Relaxed structures from a DFT study of the gas-phase protolysis TaCl5 + HN(CH3)2 → Ta(N(CH3)2)Cl4 + HCl

They can include metastable forms and fragments. Learned potentials proposed many of the starting structures.

The reactants' complex (2 C, 5 Cl, 7 H, 1 N and 1 Ta atoms, singlet), relaxed in ωB97X-D3(BJ):
16
pbc="F F F"
Ta 1.112 1.34 -0.537
Cl 0.829 0.304 -2.593
Cl 2.838 -0.159 -0.035
Cl 2.472 3.011 -1.251
Cl -0.901 2.444 -0.867
Cl 1.084 2.003 1.708
C -1.486 -0.106 0.919
H -1.868 -0.944 1.523
H -1.432 0.8 1.534
H -2.165 0.076 0.077
N -0.141 -0.432 0.392
H 0.459 -0.596 1.198
C -0.189 -1.7 -0.371
H -0.832 -1.565 -1.249
H -0.598 -2.506 0.26
H 0.819 -1.969 -0.707
